Relaxed surfaces of AgAlCdTe3 (C2221)

Miller indices refer to the conventional cell with roughly a = 6.4 Å, b = 18.4 Å, c = 6.4 Å. A slab's termination, or an adsorbate's site, needn't be the most stable one. Unless it was free, the lattice is the bulk crystal's, which may come from another functional.

A (110) slab (4 Ag, 4 Al, 4 Cd and 12 Te atoms), relaxed in r2SCAN+rVV10:
24
Lattice="6.3383 0 0 0 9.8237 0 0 0 27.5746" pbc="T T F"
Te 0.467 6.207 8.168
Ag 4.836 7.882 8.593
Te 2.914 9.487 9.377
Cd 5.115 4.738 9.841
Te 6.175 2.156 10.019
Al 1.545 7.4 10.244
Al 4.667 0.382 11.24
Te 2.943 5.451 11.386
Cd 1.472 3.082 12.096
Te 6.23 8.25 12.139
Te 3.277 1.293 13.274
Ag 4.711 6.256 13.395
Ag 1.542 9.161 14.179
Te 0.108 4.3 14.301
Te 3.06 7.166 15.436
Cd 4.641 2.51 15.478
Te 6.112 0.141 16.188
Al 1.498 5.21 16.334
Al 4.714 8.016 17.33
Te 3.006 3.436 17.556
Cd 1.946 0.854 17.734
Te 6.083 5.929 18.198
Ag 1.667 7.534 18.982
Te 3.636 9.209 19.406

A (010) slab (4 Ag, 4 Al, 4 Cd and 12 Te atoms), relaxed in r2SCAN+rVV10:
24
Lattice="6.3383 0 0 0 6.4473 0 0 0 32.7163" pbc="T T F"
Te 0.422 1.736 8.641
Te 2.747 4.712 8.641
Cd 4.754 0 8.838
Ag 4.754 3.224 9.997
Al 1.585 0 10.245
Te 3.223 1.5 11.7
Te 6.285 4.947 11.7
Al 4.754 0 13.221
Ag 1.585 3.224 13.173
Te 6.242 1.587 14.685
Te 3.265 4.86 14.685
Cd 1.585 0 16.278
Cd 4.754 3.224 16.438
Te 3.073 1.637 18.031
Te 0.096 4.81 18.031
Ag 4.754 0 19.543
Al 1.585 3.224 19.496
Te 0.053 1.723 21.017
Te 3.116 4.724 21.017
Al 4.754 3.224 22.471
Ag 1.585 0 22.719
Cd 1.585 3.224 23.878
Te 3.591 1.488 24.076
Te 5.916 4.959 24.076

A (100) slab (8 Ag, 8 Al, 8 Cd and 24 Te atoms), relaxed in r2SCAN+rVV10:
48
Lattice="6.3383 0 0 0 18.5595 0 0 0 30.5182" pbc="T T F"
Te 5.947 2.942 8.664
Ag 4.852 17.006 8.667
Te 0.473 15.267 8.826
Te 2.892 0.186 8.885
Al 4.74 1.425 10.33
Al 1.574 17.053 10.403
Cd 1.326 3.536 10.608
Cd 5.129 14.438 10.885
Ag 4.768 7.692 11.793
Te 6.212 12.067 11.896
Te 6.247 18.458 11.913
Te 0.502 6.106 11.992
Te 3.471 2.908 12.149
Te 2.917 9.512 12.129
Te 2.981 15.619 12.138
Ag 1.527 1.477 13.505
Al 4.701 10.806 13.625
Cd 1.491 13.63 13.569
Cd 4.866 4.921 13.653
Al 1.611 7.823 13.682
Ag 4.71 17.061 13.802
Te 6.228 9.226 15.115
Te 6.246 2.954 15.234
Te 3.077 6.326 15.284
Te 3.311 12.327 15.254
Te 0.142 15.513 15.264
Te 3.059 0.054 15.403
Ag 1.541 10.778 16.716
Al 4.78 1.457 16.836
Cd 1.697 4.359 16.865
Cd 4.66 14.209 16.949
Al 1.532 17.033 16.893
Ag 4.696 7.803 17.013
Te 0.301 6.372 18.369
Te 6.15 12.22 18.38
Te 6.086 18.327 18.389
Te 3.671 3.174 18.526
Te 3.078 9.381 18.605
Te 3.043 15.772 18.622
Ag 1.599 1.588 18.725
Cd 1.96 13.401 19.634
Cd 4.495 5.743 19.91
Al 4.743 10.786 20.115
Al 1.571 7.854 20.188
Te 6.061 9.094 21.633
Te 3.642 12.573 21.692
Te 2.778 6.338 21.854
Ag 1.683 10.833 21.851

A (130) slab (6 Ag, 6 Al, 6 Cd and 18 Te atoms), relaxed in r2SCAN+rVV10:
36
Lattice="6.3383 0 0 0 13.403 0 0 0 25.7138" pbc="T T F"
Te 6.248 1.844 6.742
Te 6.176 6.061 7.137
Te 0.292 10.644 7.202
Al 5.132 3.8 7.842
Ag 5.33 12.968 7.953
Cd 5.117 8.513 8.062
Ag 1.139 1.477 9.176
Te 3.113 3.664 9.443
Cd 1.574 6.02 9.364
Al 1.501 10.662 9.481
Te 3.07 12.785 9.559
Te 2.938 8.445 9.74
Te 6.121 1.441 11.618
Te 6.271 10.597 11.626
Al 4.631 12.678 11.683
Te 0.065 6.016 11.804
Cd 4.621 3.837 11.858
Ag 4.769 8.255 11.857
Cd 1.452 1.368 13.856
Ag 1.6 10.353 13.857
Te 3.234 12.592 13.91
Al 1.462 5.93 14.03
Te 2.952 3.764 14.095
Te 3.102 8.011 14.088
Te 6.107 10.163 15.973
Te 6.24 5.823 16.155
Al 4.67 7.946 16.233
Te 6.282 1.541 16.271
Cd 4.743 12.588 16.349
Ag 4.308 3.728 16.538
Cd 1.948 10.095 17.652
Ag 2.161 5.64 17.761
Al 1.963 1.405 17.872
Te 3.461 7.964 18.512
Te 3.007 12.547 18.577
Te 3.079 3.362 18.972
